Relaxed structures from a DFT study of O at the Σ9 (114)[1-10] symmetric tilt grain boundary in bcc Mo

They can include metastable forms and reference structures, such as a clean host or a free molecule. Learned potentials proposed many of the starting structures, and made any amorphous part.

A bicrystal and its third vector (Mo144O), relaxed in r2SCAN:
145
Lattice="8.9117 0 0.0008 0 9.4523 0.0106 0.0025 0.0305 27.3579" pbc="T T T"
Mo 1.112 3.696 0.082
Mo 5.569 3.694 0.082
Mo 3.339 8.426 0.08
Mo 7.799 8.425 0.081
Mo 1.113 1.068 0.316
Mo 5.567 1.066 0.316
Mo 3.341 5.794 0.295
Mo 7.797 5.795 0.292
Mo 3.34 3.189 1.466
Mo 7.797 3.189 1.467
Mo 1.111 7.916 1.462
Mo 5.57 7.918 1.46
Mo 3.341 0.623 2.092
Mo 7.796 0.624 2.091
Mo 1.113 5.35 2.083
Mo 5.569 5.352 2.082
Mo 1.113 2.662 2.864
Mo 5.569 2.661 2.864
Mo 3.34 7.388 2.865
Mo 7.797 7.388 2.867
Mo 1.112 0.063 3.561
Mo 5.569 0.062 3.56
Mo 3.342 4.788 3.557
Mo 7.796 4.788 3.558
Mo 1.113 6.859 4.344
Mo 5.569 6.858 4.345
Mo 3.34 2.131 4.352
Mo 7.796 2.132 4.35
Mo 1.112 4.258 5.048
Mo 5.568 4.257 5.048
Mo 3.342 8.98 5.054
Mo 7.797 8.981 5.052
Mo 1.113 1.624 5.814
Mo 5.569 1.626 5.817
Mo 3.34 6.353 5.819
Mo 7.796 6.353 5.82
Mo 3.341 3.74 6.531
Mo 7.798 3.74 6.533
Mo 1.113 8.466 6.53
Mo 5.567 8.462 6.531
Mo 3.339 1.089 7.325
Mo 7.797 1.09 7.322
Mo 1.112 5.831 7.306
Mo 5.568 5.824 7.316
Mo 1.113 3.213 8.023
Mo 5.57 3.207 8.022
Mo 3.34 7.93 8.042
Mo 7.796 7.931 8.038
Mo 1.112 0.574 8.794
Mo 5.566 0.58 8.789
Mo 3.348 5.308 8.794
Mo 7.791 5.308 8.796
Mo 3.345 2.698 9.503
Mo 7.798 2.697 9.5
Mo 1.111 7.427 9.505
Mo 5.567 7.429 9.51
Mo 1.118 4.792 10.244
Mo 3.333 0.037 10.304
Mo 7.797 0.036 10.29
Mo 5.575 4.779 10.29
Mo 1.113 2.166 10.982
Mo 5.565 2.156 10.987
Mo 3.336 6.898 11.013
Mo 7.8 6.905 11.014
Mo 3.362 4.217 11.724
Mo 7.79 4.205 11.734
Mo 5.556 8.913 11.723
Mo 1.119 8.953 11.795
Mo 3.337 1.632 12.402
Mo 7.77 1.587 12.356
Mo 1.113 6.388 12.41
Mo 5.576 6.369 12.414
Mo 1.144 3.816 13.199
Mo 5.567 3.671 13.556
Mo 5.542 1.033 13.753
Mo 1.12 1.152 13.79
Mo 3.368 5.782 13.804
Mo 7.778 5.779 13.8
Mo 3.272 8.418 13.806
Mo 7.833 8.4 13.994
O 0.26 2.85 14.833
Mo 7.686 1.465 15.169
Mo 3.405 1.625 15.17
Mo 1.132 6.288 15.164
Mo 5.571 6.318 15.163
Mo 7.83 4.174 15.837
Mo 1.114 8.866 15.754
Mo 5.541 8.854 15.808
Mo 3.367 4.176 15.856
Mo 1.155 2.142 16.568
Mo 5.577 2.126 16.56
Mo 3.342 6.842 16.564
Mo 7.808 6.828 16.558
Mo 5.578 4.72 17.267
Mo 1.143 4.758 17.332
Mo 3.34 9.445 17.251
Mo 7.803 9.436 17.253
Mo 1.118 7.381 18.049
Mo 7.802 2.646 18.066
Mo 3.349 2.656 18.068
Mo 5.576 7.377 18.05
Mo 1.124 0.522 18.763
Mo 5.57 0.525 18.761
Mo 3.351 5.264 18.791
Mo 7.801 5.257 18.777
Mo 1.121 3.146 19.527
Mo 5.578 3.155 19.53
Mo 3.346 7.882 19.527
Mo 7.8 7.877 19.53
Mo 3.347 1.044 20.235
Mo 7.804 1.041 20.235
Mo 1.119 5.775 20.249
Mo 5.574 5.769 20.238
Mo 3.349 3.686 21.039
Mo 7.802 3.687 21.038
Mo 1.116 8.413 21.029
Mo 5.574 8.413 21.029
Mo 1.117 1.574 21.742
Mo 5.574 1.572 21.74
Mo 3.347 6.305 21.748
Mo 7.801 6.304 21.743
Mo 1.117 4.198 22.496
Mo 5.576 4.199 22.498
Mo 3.343 8.924 22.493
Mo 7.802 8.925 22.495
Mo 3.346 2.078 23.213
Mo 7.802 2.077 23.211
Mo 1.117 6.805 23.216
Mo 5.573 6.805 23.215
Mo 3.347 4.74 24.006
Mo 7.8 4.738 24.004
Mo 1.118 9.465 23.996
Mo 5.573 9.465 23.998
Mo 1.118 2.614 24.713
Mo 5.573 2.613 24.713
Mo 3.346 7.343 24.714
Mo 7.802 7.341 24.712
Mo 3.345 0.587 25.418
Mo 7.801 0.588 25.418
Mo 1.117 5.313 25.421
Mo 5.574 5.312 25.425
Mo 3.345 3.136 26.097
Mo 7.803 3.134 26.098
Mo 1.119 7.864 26.096
Mo 5.575 7.865 26.095

A bicrystal and its third vector (Mo72O), relaxed in r2SCAN:
73
Lattice="6.6838 -4.7262 0.0004 2.2279 4.7262 0.0035 0.0119 0.0147 27.4255" pbc="T T T"
Mo 3.34 -1.022 0.084
Mo 7.798 -1.022 0.088
Mo 1.115 1.074 0.31
Mo 5.571 1.074 0.318
Mo 5.571 -1.528 1.469
Mo 3.341 3.196 1.47
Mo 3.341 0.631 2.095
Mo 7.798 0.632 2.092
Mo 3.342 -2.058 2.867
Mo 7.798 -2.058 2.872
Mo 1.113 0.067 3.566
Mo 5.57 0.069 3.566
Mo 5.571 -2.589 4.35
Mo 3.342 2.137 4.353
Mo 3.341 -0.466 5.054
Mo 7.797 -0.464 5.057
Mo 1.117 1.629 5.825
Mo 5.568 1.63 5.825
Mo 5.571 -0.984 6.539
Mo 3.342 3.744 6.541
Mo 5.57 -3.626 7.313
Mo 3.342 1.098 7.322
Mo 3.341 -1.52 8.034
Mo 7.799 -1.515 8.038
Mo 1.12 0.574 8.811
Mo 5.566 0.58 8.803
Mo 5.57 -2.029 9.505
Mo 3.344 2.697 9.514
Mo 3.344 0.049 10.3
Mo 7.804 0.058 10.27
Mo 1.12 2.176 11.012
Mo 5.565 2.165 11.005
Mo 1.139 -0.498 11.785
Mo 5.562 -0.518 11.755
Mo 5.557 -3.111 12.382
Mo 3.342 1.622 12.435
Mo 7.836 -0.943 13.255
Mo 3.306 -1.022 13.512
Mo 5.545 1.066 13.824
Mo 1.151 1.131 13.864
O 6.947 -1.931 14.896
Mo 5.479 -3.334 15.231
Mo 3.416 1.574 15.234
Mo 1.158 -0.582 15.891
Mo 5.578 -0.625 15.889
Mo 1.178 2.103 16.631
Mo 5.599 2.076 16.623
Mo 3.363 -0.037 17.333
Mo 7.85 -0.008 17.391
Mo 5.598 -2.099 18.13
Mo 3.368 2.629 18.129
Mo 5.591 0.503 18.847
Mo 1.151 0.506 18.865
Mo 3.37 -1.596 19.6
Mo 7.824 -1.606 19.609
Mo 5.593 -3.71 20.318
Mo 3.372 1.021 20.308
Mo 5.592 -1.068 21.11
Mo 3.369 3.663 21.109
Mo 5.592 1.548 21.818
Mo 1.141 1.552 21.822
Mo 3.366 -0.555 22.568
Mo 7.822 -0.552 22.572
Mo 5.594 -2.673 23.284
Mo 3.367 2.051 23.288
Mo 1.138 -0.012 24.073
Mo 5.594 -0.014 24.078
Mo 3.365 -2.139 24.784
Mo 7.822 -2.139 24.791
Mo 3.363 0.56 25.496
Mo 7.82 0.561 25.497
Mo 5.593 -1.616 26.17
Mo 3.366 3.109 26.172
